Relaxed crystal structures

MgCd3S4 (P-43m), relaxed in r2SCAN+rVV10:
{"group": "P-43m", "cell": {"a": 5.798}, "sites": [["Mg", "1a", 0, 0, 0], ["Cd", "3c", 0, 0.5, 0.5], ["S", "4e", 0.2435, 0.2435, 0.2435]]}

MgCdZn2S4 (I-42m), relaxed in r2SCAN+rVV10:
{"group": "I-42m", "cell": {"a": 5.527, "c": 11.227}, "sites": [["Mg", "2a", 0, 0, 0], ["Cd", "2b", 0, 0, 0.5], ["Zn", "4d", 0, 0.5, 0.25], ["S", "8i", 0.2425, 0.2425, 0.1348]]}
